Relaxed structures: Ba5Au2O8

One point defect at a time was put into Ba5Au2O8: O vacancy; O interstitial. The perfect cell has 30 atoms. Its lattice was held, and the atoms relaxed.

Ba5Au2O8 (I4/mmm), relaxed in mBEEF (VASP):
{"group": "I4/mmm", "cell": {"a": 8.689, "c": 7.061}, "sites": [["Au", "4d", 0, 0.5, 0.25], ["Ba", "2a", 0, 0, 0], ["Ba", "8h", 0.2215, 0.2215, 0.5], ["O", "16n", 0, 0.266, 0.2372]]}

Ba5Au2O8 (I4/mmm), relaxed in optB88-vdW (SIESTA):
{"group": "I4/mmm", "cell": {"a": 8.725, "c": 7.001}, "sites": [["Au", "4d", 0, 0.5, 0.25], ["Ba", "2a", 0, 0, 0], ["Ba", "8h", 0.2226, 0.2226, 0.5], ["O", "16n", 0, 0.2609, 0.2347]]}

A neutral O vacancy in Ba5Au2O8 (I4/mmm), 30-atom cell, relaxed in r2SCAN (VASP):
29
Lattice="0 0 -7.0046 0 8.6662 0 8.6662 0 0" pbc="T T T"
Ba 2.444 2.378 -6.984
Ba 6.223 2.378 -6.984
Ba 2.372 6.211 -7.001
Ba 6.294 6.211 -7.001
O 0 6.8 -5.421
O 2.291 0.112 -5.345
O 6.375 0.112 -5.345
Au 4.333 0.059 -5.249
Au 0 4.167 -5.152
O 4.333 6.668 -5.178
O 4.333 2.086 -5.114
O 2.051 4.219 -5.109
O 6.615 4.219 -5.109
Ba 1.847 6.759 -3.622
Ba 6.819 6.759 -3.622
Ba 4.333 4.459 -3.52
Ba 2.022 1.955 -3.416
Ba 6.644 1.955 -3.416
O 4.333 2.008 -1.839
O 2.046 4.304 -1.829
O 6.621 4.304 -1.829
O 4.333 6.591 -1.84
Au 4.333 8.613 -1.755
Au 0 4.307 -1.739
O 0 6.348 -1.695
O 2.296 8.624 -1.669
O 6.37 8.624 -1.669
O 0 2.272 -1.57
Ba 0 8.542 -0.195

A neutral O vacancy in Ba5Au2O8 (I4/mmm), 30-atom cell, relaxed in PBEsol (Quantum ESPRESSO):
29
Lattice="0 0 -6.9659 0 8.612 0 8.612 0 0" pbc="T T T"
Ba 2.355 6.173 -6.956
Ba 6.257 6.173 -6.956
Ba 2.423 2.361 -6.946
Ba 6.189 2.361 -6.946
O 0 6.735 -5.403
O 2.271 0.104 -5.319
O 6.341 0.104 -5.319
Au 4.306 0.056 -5.22
O 4.306 2.075 -5.085
Au 0 4.16 -5.116
O 2.044 4.197 -5.073
O 6.568 4.197 -5.073
O 4.306 6.62 -5.144
Ba 1.842 6.712 -3.599
Ba 6.77 6.712 -3.599
Ba 4.306 4.43 -3.494
Ba 2.007 1.946 -3.404
Ba 6.605 1.946 -3.404
O 4.306 2.004 -1.83
O 2.037 4.28 -1.822
O 6.575 4.28 -1.822
O 4.306 6.55 -1.831
Au 0 4.281 -1.733
O 0 6.314 -1.688
O 2.277 8.571 -1.657
Au 4.306 8.564 -1.745
O 6.335 8.571 -1.657
O 0 2.255 -1.558
Ba 0 8.489 -0.209

A neutral O vacancy in Ba5Au2O8 (I4/mmm), 30-atom cell, relaxed in mBEEF (VASP):
29
Lattice="0 0 -7.0606 0 8.6887 0 8.6887 0 0" pbc="T T T"
Ba 2.456 2.376 -7.013
Ba 6.233 2.376 -7.013
O 0 6.925 -5.474
O 2.32 0.144 -5.357
O 6.369 0.144 -5.357
Au 4.344 0.076 -5.278
O 4.344 2.09 -5.151
Au 0 4.151 -5.181
O 2.03 4.223 -5.155
O 6.659 4.223 -5.155
O 4.344 6.712 -5.241
Ba 1.82 6.809 -3.704
Ba 6.869 6.809 -3.704
Ba 4.344 4.519 -3.564
Ba 2.045 1.952 -3.405
Ba 6.644 1.952 -3.405
O 4.344 6.6 -1.851
O 4.344 1.97 -1.815
Au 0 4.306 -1.751
O 2.036 4.299 -1.819
O 6.653 4.299 -1.819
Au 4.344 8.614 -1.764
O 0 6.337 -1.732
O 2.319 8.623 -1.692
O 6.369 8.623 -1.692
O 0 2.284 -1.589
Ba 0 8.541 -0.222
Ba 2.389 6.207 -0.04
Ba 6.3 6.207 -0.04

A neutral O vacancy in Ba5Au2O8 (I4/mmm), 30-atom cell, relaxed in optB88-vdW (SIESTA):
29
Lattice="0 0 -7.0006 0 8.725 0 8.725 0 0" pbc="T T T"
Ba 2.464 2.403 -6.994
Ba 6.261 2.403 -6.994
Ba 2.386 6.251 -6.988
Ba 6.339 6.251 -6.988
O 2.268 0.111 -5.351
O 6.457 0.111 -5.351
O 0 6.809 -5.409
Au 4.362 0.053 -5.252
O 4.362 6.677 -5.169
O 4.362 2.121 -5.117
Au 0 4.192 -5.15
O 2.093 4.243 -5.109
O 6.632 4.243 -5.109
Ba 1.87 6.798 -3.596
Ba 6.855 6.798 -3.596
Ba 4.362 4.472 -3.526
Ba 2.025 1.965 -3.425
Ba 6.7 1.965 -3.425
O 4.362 2.062 -1.857
O 2.09 4.341 -1.84
O 6.635 4.341 -1.84
O 4.362 6.616 -1.833
Au 4.362 8.678 -1.753
Au 0 4.344 -1.744
O 0 6.43 -1.688
O 2.283 8.69 -1.662
O 6.442 8.69 -1.662
O 0 2.266 -1.565
Ba 0 8.618 -0.161

A neutral O interstitial in Ba5Au2O8 (I4/mmm), 30-atom cell, spin-polarized, relaxed in r2SCAN (VASP):
{"group": "P4mm", "cell": {"a": 8.666, "c": 7.005}, "sites": [["Au", "2c", 0, 0.5, 0.2568], ["Au", "2c", 0, 0.5, 0.7462], ["Ba", "1a", 0, 0, 0.0016], ["Ba", "1b", 0.5, 0.5, 0.5], ["Ba", "4d", 0.2217, 0.2217, 0.5016], ["Ba", "4d", 0.2841, 0.2841, 0.0014], ["O", "1b", 0.5, 0.5, 0.0022], ["O", "4e", 0, 0.2653, 0.7639], ["O", "4e", 0, 0.2653, 0.2391], ["O", "4f", 0.2319, 0.5, 0.7263], ["O", "4f", 0.2319, 0.5, 0.2767]]}

A neutral O interstitial in Ba5Au2O8 (I4/mmm), 30-atom cell, spin-polarized, relaxed in PBEsol (Quantum ESPRESSO):
{"group": "P4mm", "cell": {"a": 8.612, "c": 6.966}, "sites": [["Au", "2c", 0, 0.5, 0.2575], ["Au", "2c", 0, 0.5, 0.7454], ["Ba", "1a", 0, 0, 0.0019], ["Ba", "1b", 0.5, 0.5, 0.4972], ["Ba", "4d", 0.2215, 0.2215, 0.5018], ["Ba", "4d", 0.2864, 0.2864, 0.0013], ["O", "1b", 0.5, 0.5, 0.0043], ["O", "4e", 0, 0.2651, 0.764], ["O", "4e", 0, 0.2651, 0.2391], ["O", "4f", 0.2317, 0.5, 0.2788], ["O", "4f", 0.2318, 0.5, 0.7241]]}

A neutral O interstitial in Ba5Au2O8 (I4/mmm), 30-atom cell, spin-polarized, relaxed in mBEEF (VASP):
{"group": "P4mm", "cell": {"a": 8.689, "c": 7.061}, "sites": [["Au", "2c", 0, 0.5, 0.2574], ["Au", "2c", 0, 0.5, 0.7456], ["Ba", "1a", 0, 0, 0.0021], ["Ba", "1b", 0.5, 0.5, 0.4985], ["Ba", "4d", 0.2206, 0.2206, 0.5018], ["Ba", "4d", 0.2852, 0.2852, 0.0014], ["O", "1b", 0.5, 0.5, 0.0022], ["O", "4e", 0, 0.2671, 0.2412], ["O", "4e", 0, 0.2671, 0.7619], ["O", "4f", 0.2297, 0.5, 0.7272], ["O", "4f", 0.2297, 0.5, 0.2757]]}

A neutral O interstitial in Ba5Au2O8 (I4/mmm), 30-atom cell, spin-polarized, relaxed in optB88-vdW (SIESTA):
{"group": "P4mm", "cell": {"a": 8.725, "c": 7.001}, "sites": [["Au", "2c", 0, 0.5, 0.2567], ["Au", "2c", 0, 0.5, 0.7464], ["Ba", "1a", 0, 0, 0.0015], ["Ba", "1b", 0.5, 0.5, 0.5012], ["Ba", "4d", 0.2211, 0.2211, 0.5015], ["Ba", "4d", 0.2849, 0.2849, 0.0015], ["O", "1b", 0.5, 0.5, 0.0017], ["O", "4e", 0, 0.2619, 0.7651], ["O", "4e", 0, 0.2619, 0.2378], ["O", "4f", 0.2345, 0.5, 0.2783], ["O", "4f", 0.2345, 0.5, 0.7245]]}
